Relaxed surfaces of InTeSb2 (P-3m1)

Miller indices refer to the conventional cell with roughly a = 4.2 Å, c = 17.0 Å. A slab's termination, or an adsorbate's site, needn't be the most stable one. Unless it was free, the lattice is the bulk crystal's, which may come from another functional.

A (0001) slab (2 In, 4 Sb and 2 Te atoms), relaxed in r2SCAN+rVV10 with the first 4 atoms held:
8
Lattice="4.2708 0 0 -2.1354 3.6986 0 0 0 28.4734" pbc="T T F"
Sb 0 2.466 11.065
Sb 0 0 12.594
Te 2.135 1.233 15.698
In 0 0 17.111
Sb 0 0 7.171
Sb 2.135 1.233 8.7
In 0 0 19.883
Te 0 2.466 21.283
